Relaxed structures: Pm-3m MgAu(110) on Pnma NdRhO3(001)

3 cells of MgAu(110) on 1 of NdRhO3(001), with [1-11] along [100]; the film is strained by +3.3% and −2.5% in the plane and +0.2% along its normal. The learned potential PET-MAD placed the film on the substrate, for up to three pairs of terminations. DFT then relaxed up to 6 Å on each side of the interface, with the rest of the substrate held and the rest of the film rigid, and the same atoms of each slab alone.

The interface (15 Au, 15 Mg, 18 Nd, 54 O and 18 Rh atoms), relaxed in r2SCAN+rVV10:
120
Lattice="5.8228 0 0 0 7.7688 0 0 0 48" pbc="T T F"
O 1.849 0.172 6.76
O 1.847 3.721 6.761
O 0.108 5.828 7.274
Nd 3.103 1.947 7.518
Nd 2.547 5.83 7.59
Rh 0.152 3.9 7.781
Rh 0.153 7.757 7.78
O 5.562 1.943 7.967
O 4.069 4.226 8.673
O 4.074 7.425 8.674
O 1.174 4.271 9.459
O 1.185 7.366 9.45
O 2.72 1.943 9.803
Nd 5.373 5.827 10.24
Rh 2.927 0.002 10.379
Nd 0.366 1.942 10.426
Rh 2.928 3.882 10.379
O 3.078 5.827 10.962
O 4.708 0.373 11.396
O 4.704 3.51 11.399
O 1.77 0.408 12.114
O 1.77 3.476 12.114
O 0.194 5.827 12.513
Nd 3.357 1.942 12.965
Rh 0 0 13.1
Rh 0 3.884 13.1
Nd 2.465 5.827 13.234
O 5.629 1.942 13.686
O 4.053 4.293 14.086
O 4.053 7.36 14.086
O 1.142 4.293 14.785
O 1.142 7.36 14.785
O 2.717 1.942 15.184
Nd 5.377 5.827 15.636
Rh 2.911 0 15.771
Rh 2.911 3.884 15.771
Nd 0.446 1.942 15.905
O 3.106 5.827 16.357
O 4.681 0.408 16.757
O 4.681 3.476 16.757
O 1.77 0.408 17.456
O 1.77 3.476 17.456
O 0.194 5.827 17.855
Nd 3.357 1.942 18.307
Rh 0 0 18.442
Rh 0 3.884 18.442
Nd 2.465 5.827 18.576
O 5.629 1.942 19.028
O 4.053 4.293 19.428
O 4.053 7.36 19.428
O 1.142 4.293 20.127
O 1.142 7.36 20.127
O 2.717 1.942 20.526
Nd 5.377 5.827 20.978
Rh 2.911 0 21.113
Rh 2.911 3.884 21.113
Nd 0.446 1.942 21.247
O 3.106 5.827 21.699
O 4.681 0.408 22.099
O 4.681 3.476 22.099
O 1.77 0.408 22.798
O 1.77 3.476 22.798
O 0.194 5.827 23.197
Nd 3.357 1.942 23.649
Rh 0 0 23.784
Rh 0 3.884 23.784
Nd 2.465 5.827 23.918
O 5.629 1.942 24.37
O 4.052 4.278 24.754
O 4.055 7.379 24.764
O 1.137 4.286 25.462
O 1.135 7.386 25.473
O 2.7 1.952 25.871
Nd 5.426 5.829 26.35
Rh 2.941 0.04 26.439
Rh 2.929 3.866 26.424
Nd 0.44 1.929 26.619
O 3.147 5.835 26.902
O 4.668 3.479 27.432
O 4.654 0.408 27.494
O 1.846 0.445 28.209
O 1.797 3.503 28.183
O 0.283 5.831 28.593
Nd 3.437 2.022 28.91
Nd 2.585 5.855 29.058
Rh 0.065 3.951 29.342
Rh 0.15 7.706 29.369
O 5.536 1.896 30.078
O 4.014 4.204 30.135
O 4.225 7.149 30.314
Mg 4.691 5.526 31.372
Mg 0.683 2.558 31.638
Mg 4.524 0.601 31.741
Au 1.614 0.013 31.779
Au 1.379 5.04 31.842
Au 3.315 2.907 32.175
Au 3.574 6.529 33.753
Au 5.498 1.47 34.108
Mg 0.596 6.612 34.091
Mg 2.575 1.318 34.162
Mg 4.64 4.049 34.227
Au 1.69 3.989 34.365
Au 1.66 0.107 36.481
Mg 4.572 0.107 36.481
Mg 0.69 2.697 36.481
Au 3.601 2.697 36.481
Mg 2.631 5.287 36.481
Au 5.542 5.287 36.481
Mg 2.627 1.407 38.776
Au 5.536 1.404 38.776
Au 1.654 3.994 38.776
Mg 4.568 3.996 38.776
Mg 0.686 6.586 38.776
Au 3.595 6.583 38.776
Au 1.656 0.112 40.979
Au 3.597 2.701 40.979
Au 5.538 5.291 40.979
Mg 4.565 0.114 41.122
Mg 0.683 2.703 41.122
Mg 2.624 5.293 41.122

The strained slab of Pm-3m MgAu(110) alone (15 Au and 15 Mg atoms), relaxed in r2SCAN+rVV10:
30
Lattice="5.8228 0 0 0 7.7688 0 0 0 22.4" pbc="T T F"
Mg 4.668 0.123 6.559
Mg 0.786 2.713 6.559
Mg 2.727 5.302 6.559
Au 1.759 0.12 6.703
Au 3.7 2.71 6.703
Au 5.641 5.3 6.703
Mg 2.73 1.415 8.906
Au 5.643 1.413 8.903
Au 1.761 4.003 8.903
Mg 4.671 4.004 8.906
Mg 0.789 6.594 8.906
Au 3.702 6.593 8.903
Au 1.761 0.118 11.201
Mg 4.673 0.118 11.201
Mg 0.791 2.707 11.201
Au 3.702 2.707 11.201
Mg 2.732 5.297 11.201
Au 5.643 5.297 11.201
Mg 2.728 1.417 13.496
Au 5.637 1.415 13.495
Au 1.755 4.004 13.495
Mg 4.669 4.007 13.496
Mg 0.787 6.596 13.496
Au 3.696 6.594 13.495
Au 1.757 0.122 15.698
Au 3.698 2.712 15.698
Au 5.639 5.301 15.698
Mg 4.666 0.124 15.841
Mg 0.784 2.714 15.841
Mg 2.725 5.303 15.841
